Relaxed crystal structures

VNiB2 (Pnma), relaxed in PBE:
{"group": "Pnma", "cell": {"a": 5.851, "b": 3.023, "c": 7.887}, "sites": [["V", "4c", 0.1268, 0.25, 0.1284], ["Ni", "4c", 0.4981, 0.25, 0.8814], ["B", "4c", 0.7479, 0.25, 0.073], ["B", "4c", 0.1622, 0.25, 0.8361]]}

VNiB2 (Pmma), relaxed in PBE:
{"group": "Pmma", "cell": {"a": 2.939, "b": 2.998, "c": 7.884}, "sites": [["Ni", "2e", 0.25, 0, 0.1382], ["V", "2f", 0.25, 0.5, 0.6506], ["B", "2e", 0.25, 0, 0.4401], ["B", "2f", 0.25, 0.5, 0.9365]]}

Sc2Ni3B6 (Cmmm), relaxed in PBE:
{"group": "Cmmm", "cell": {"a": 7.514, "b": 8.489, "c": 3.354}, "sites": [["Sc", "4i", 0, 0.2784, 0], ["Ni", "4g", 0.2278, 0, 0], ["Ni", "2d", 0, 0, 0.5], ["B", "4h", 0.3886, 0, 0.5], ["B", "8q", 0.2325, 0.1521, 0.5]]}

ScNiB2 (Pnma), relaxed in PBE:
{"group": "Pnma", "cell": {"a": 6.211, "b": 3.133, "c": 8.484}, "sites": [["Sc", "4c", 0.1295, 0.25, 0.137], ["Ni", "4c", 0.511, 0.25, 0.8861], ["B", "4c", 0.7332, 0.25, 0.0786], ["B", "4c", 0.1856, 0.25, 0.8388]]}

FeNiB2 (Pmc21), relaxed in PBE:
{"group": "Pmc2_1", "cell": {"a": 3.052, "b": 3.933, "c": 5.259}, "sites": [["Fe", "2a", 0, 0.8788, 0.177], ["Ni", "2b", 0.5, 0.6258, 0.8241], ["B", "2a", 0, 0.3671, 0.0297], ["B", "2b", 0.5, 0.1228, 0.9668]]}

Ca2Ni3B6 (Cmmm), relaxed in PBE:
{"group": "Cmmm", "cell": {"a": 7.745, "b": 8.68, "c": 3.48}, "sites": [["Ca", "4i", 0, 0.2756, 0], ["Ni", "4g", 0.225, 0, 0], ["Ni", "2d", 0, 0, 0.5], ["B", "4h", 0.3863, 0, 0.5], ["B", "8q", 0.2393, 0.15, 0.5]]}

TiNiB2 (Pnma), relaxed in PBE:
{"group": "Pnma", "cell": {"a": 5.97, "b": 3.073, "c": 8.086}, "sites": [["Ti", "4c", 0.1298, 0.25, 0.133], ["Ni", "4c", 0.5014, 0.25, 0.8834], ["B", "4c", 0.7448, 0.25, 0.0743], ["B", "4c", 0.1681, 0.25, 0.8366]]}
